Relaxed point defects in N2Ca3 (P-3m1)

Each is one defect in a periodic cell, named by the atoms that it adds and removes. Nearby atoms may have rearranged, and its site needn't be the most stable one. Unless it was free, the lattice is the bulk crystal's, which may come from another functional.

One N vacancy (Ca36N23, net moment 1 μB), relaxed in r2SCAN:
59
Lattice="3.8812 -6.7225 6.5609 -7.7624 0 6.5609 0 0 -19.6826" pbc="T T T"
Ca -2.043 -1.171 -15.569
N -0.15 -2.368 -14.706
Ca 1.447 -3.503 -13.302
Ca -2.053 -3.146 -13.102
Ca -3.967 -0.253 -13.103
Ca -0.382 -0.193 -13.079
N -1.871 -1.314 -11.555
N -5.665 -1.191 -11.602
N 0.311 -4.499 -11.421
Ca 2.357 -5.45 -10.685
Ca 0.21 -2.179 -10.725
Ca -3.788 -2.253 -10.518
Ca 0.189 -4.563 -8.882
Ca -3.904 -4.643 -8.585
N -1.792 -5.712 -8.226
N 2.122 -5.665 -8.162
Ca -5.761 -1.027 -7.984
N -3.867 -2.415 -7.922
Ca -1.853 -1.254 -7.867
N 0.079 -2.565 -7.615
Ca -1.662 -4.019 -6.602
Ca 1.823 -4.068 -6.353
N -6.018 -1.149 -5.641
N -1.971 -0.877 -5.396
Ca -3.939 -2.133 -5.297
Ca -0.016 -2.101 -5.127
N 0.016 -4.706 -4.962
Ca 1.871 -5.991 -3.962
Ca -1.798 -5.82 -4.004
Ca 0.166 -4.155 -2.517
Ca -2.034 -1.286 -2.361
Ca -3.646 -4.251 -1.761
N -1.614 -5.399 -1.65
N 1.984 -5.429 -1.52
N 0.056 -2.114 -1.496
Ca -5.651 -1.277 -1.261
N -3.507 -2.187 -0.746
Ca 0.16 -6.026 -0.084
Ca -1.412 -3.173 0.108
Ca -3.837 -2.363 1.538
N -5.747 -1.019 1.494
N -4.116 -4.758 1.653
N -0.066 -4.475 1.71
N -1.594 -1 1.703
Ca -2.079 -5.879 2.132
Ca 1.965 -5.559 2.324
Ca 0.28 -2.246 2.562
Ca -5.765 -1.195 4.028
Ca -3.901 -4.329 4.06
Ca -0.281 -4.67 4.204
N -2.204 -5.724 4.805
N 1.769 -5.686 4.844
N -3.89 -2.222 5.114
Ca -3.868 -6.105 6.508
Ca -5.564 -3.2 6.588
Ca -7.511 -0.353 6.585
Ca 0.643 -6.632 6.761
N -3.822 -4.408 8.184
Ca -1.795 -5.526 8.752
